Be3LaYAs4 (P-6m2)

Be3LaYAs4 was built from Be3La2P4 (P-6m2; itself a randomly generated crystal) by replacing P by As, then replacing 50% of the La by Y in an ordered pattern.

How was it computed?
VASP relaxed the cell in PBEsol, with PBE PAW potentials (Be, As, Y_sv, La), a 450 eV cutoff, Gaussian smearing of 0.1 eV. A copy was also relaxed with the machine-learned potential MACE-MPA-0 and rSCAN (GPAW).

Computing times, on virtual CPUs of a shared server
Method | k-points | One run
PBEsol (VASP) | 5×5×7 | not given
rSCAN (GPAW) | 5×5×7 | 3.9 min on 4 CPUs
rSCAN (VASP) | 5×5×7 | not given
MACE-MPA-0 | n/a | under 1 s on 1 CPU
One run is the wall time to compute the 9-atom cell from scratch, at fixed geometry with those k-points, plus any analysis of its bands, orbitals and charges, which differs between methods.

A machine-learned potential finds that this structure, once disturbed, distorts and gains at least 25 meV per atom. The density of states is a broadened average over interpolated bands, and can be 20% or more from the value at the Fermi level itself.

Where are the atoms?
The crystal is hexagonal (P-6m2). Its primitive cell in POSCAR format:
Be3LaYAs4
1.0
0 3.7812 -6.5493
0 3.7812 6.5493
4.0708 0 0
Be As Y La
3 4 1 1
Direct
0.1604 0.3207 0
0.6793 0.8396 0
0.1604 0.8396 0
0 0 0
0.9902 0.4951 0
0.5049 0.4951 0
0.5049 0.0098 0
0.6667 0.3333 0.5
0.3333 0.6667 0.5

What does the calculation predict?
Property | PBEsol | MACE-MPA-0 | rSCAN
Formation energy (eV/atom) | −0.503 | −0.571 | −0.696
Volume per atom (Å³) | 22.40 | 23.38 | 23.08
Bulk modulus (GPa) | 65 | 60 | n/a
Density of states within 0.4 eV of E_F (states/eV per atom) | 0.21 | n/a | 0.18
Shear modulus (GPa) | 31 | 33 | n/a

It has no band gap in PBEsol, and the states at the Fermi level are mainly As p, Be p and La d.

What is known of its stability?
At 0 K, PBEsol finds no imaginary vibration at the zone centre.